Relaxed crystal structures

RbAuBr3 (C2/m), relaxed in r2SCAN+rVV10:
{"group": "C2/m", "cell": {"a": 12.799, "b": 7.351, "c": 8.027, "beta": 120.44}, "sites": [["Rb", "4i", 0.2649, 0, 0.7664], ["Au", "2a", 0, 0, 0], ["Au", "2d", 0, 0.5, 0.5], ["Br", "8j", 0.029, 0.2379, 0.8067], ["Br", "4i", 0.2793, 0, 0.3439]]}

RbAgBr3 (Pm-3m), relaxed in r2SCAN+rVV10:
{"group": "Pm-3m", "cell": {"a": 5.33}, "sites": [["Rb", "1a", 0, 0, 0], ["Ag", "1b", 0.5, 0.5, 0.5], ["Br", "3c", 0, 0.5, 0.5]]}

RbAuBr3 (I4/mmm), relaxed in r2SCAN+rVV10:
{"group": "I4/mmm", "cell": {"a": 7.61, "c": 11.187}, "sites": [["Rb", "4d", 0, 0.5, 0.25], ["Au", "2a", 0, 0, 0], ["Au", "2b", 0, 0, 0.5], ["Br", "8h", 0.2315, 0.2315, 0], ["Br", "4e", 0, 0, 0.2804]]}

RbAuBr3 (C2/m), no spin, relaxed in r2SCAN+rVV10:
{"group": "C2/m", "cell": {"a": 12.784, "b": 7.364, "c": 8.014, "beta": 120.36}, "sites": [["Rb", "4i", 0.2652, 0, 0.7671], ["Au", "2a", 0, 0, 0], ["Au", "2d", 0, 0.5, 0.5], ["Br", "8j", 0.0303, 0.2376, 0.8078], ["Br", "4i", 0.2793, 0, 0.3454]]}

RbAuBr3 (C2/m), relaxed in r2SCAN:
{"group": "C2/m", "cell": {"a": 12.841, "b": 7.392, "c": 8.228, "beta": 119.46}, "sites": [["Rb", "4i", 0.2688, 0, 0.7688], ["Au", "2a", 0, 0, 0], ["Au", "2d", 0, 0.5, 0.5], ["Br", "8j", 0.0331, 0.2365, 0.8155], ["Br", "4i", 0.2828, 0, 0.3549]]}
